Relaxed structures from a DFT study of the gas-phase reaction HN(CH3)2 + Si(OH)3(Si(OH)3) → SiH(OH)3 + Si(OH)3(N(CH3)2); second reactant: a molecular model of an oxygen vacancy, surface modeled: silica

They can include metastable forms and fragments. Learned potentials proposed many of the starting structures.

A free molecule (2 C, 9 H, 1 N, 3 O and 1 Si atoms, singlet), relaxed in ωB97X-D3(BJ):
16
pbc="F F F"
C -0.778 -0.272 -1.547
H -0.895 -1.355 -1.745
H -1.757 0.124 -1.24
H -0.502 0.214 -2.501
N 0.223 -0.011 -0.528
C 1.546 -0.499 -0.876
H 2.26 -0.263 -0.077
H 1.9 -0.019 -1.806
H 1.551 -1.594 -1.04
Si -0.259 0.322 1.066
O -0.929 -0.923 1.909
H -1.864 -0.834 2.116
O -1.456 1.455 1.064
H -1.273 2.26 0.57
O 1.11 0.781 1.845
H 1.121 0.612 2.791

The products' complex (2 C, 13 H, 1 N, 6 O and 2 Si atoms, singlet), relaxed in ωB97X-D3(BJ):
24
pbc="F F F"
C 1.669 -1.353 -0.023
H 2.277 -0.707 0.626
H 1.919 -2.407 0.2
H 1.955 -1.15 -1.07
N 0.253 -1.079 0.171
H 0.467 0.458 -2.232
C -0.602 -1.904 -0.671
H -0.376 -1.724 -1.736
H -1.659 -1.658 -0.505
H -0.458 -2.983 -0.472
O 1 2.196 -0.383
H 1.024 1.743 0.479
Si 0.01 1.685 -1.564
O -1.553 1.418 -1.055
H -2.154 2.131 -1.296
O -0.079 2.911 -2.657
H 0.519 3.649 -2.505
Si -0.341 -0.441 1.634
O -1.867 0.087 1.412
H -1.974 0.586 0.581
O -0.378 -1.41 2.96
H -1.234 -1.785 3.186
O 0.759 0.744 1.996
H 0.823 0.995 2.922

The reactants' complex (2 C, 13 H, 1 N, 6 O and 2 Si atoms, singlet), relaxed in ωB97X-D3(BJ):
24
pbc="F F F"
C -0.909 -2.642 -1.642
H -1.754 -3.156 -1.159
H -1.297 -2.099 -2.517
H -0.195 -3.413 -1.992
N -0.312 -1.698 -0.704
H 0.395 -1.132 -1.165
C 0.282 -2.341 0.465
H 1.045 -3.097 0.2
H -0.507 -2.841 1.05
H 0.748 -1.579 1.107
O -1.793 0.361 0.253
H -1.334 -0.445 -0.135
Si -0.831 1.467 0.946
O -1.752 2.811 1.204
H -2.548 2.866 0.664
O -0.194 1.018 2.41
H -0.811 0.89 3.139
Si 1.155 1.96 -0.165
O 1.593 0.656 -1.088
H 2.334 0.808 -1.686
O 1.143 3.227 -1.217
H 1.204 4.102 -0.82
O 2.274 2.322 0.992
H 2.063 1.955 1.86

An intermediate (2 C, 13 H, 1 N, 6 O and 2 Si atoms, singlet), relaxed in ωB97X-D3(BJ):
24
pbc="F F F"
C -1.118 0.424 -2.045
H -0.755 -0.147 -2.911
H -1.935 -0.124 -1.56
H -1.482 1.408 -2.372
N -0.017 0.597 -1.073
H 0.27 -0.405 -0.706
C 1.184 1.224 -1.664
H 1.514 0.637 -2.533
H 1.981 1.242 -0.91
H 0.953 2.252 -1.974
O 1.481 -1.136 1.965
H 1.553 -1.565 2.827
Si 0.519 -1.972 0.793
O 0.892 -3.591 1.094
H 1.643 -3.933 0.601
O -1.034 -1.965 1.536
H -1.204 -2.667 2.175
Si -0.541 1.362 0.507
O 0.763 1.387 1.446
H 1.098 0.513 1.781
O -0.959 2.856 0.014
H -1.311 3.473 0.661
O -1.82 0.53 1.014
H -1.675 -0.398 1.334
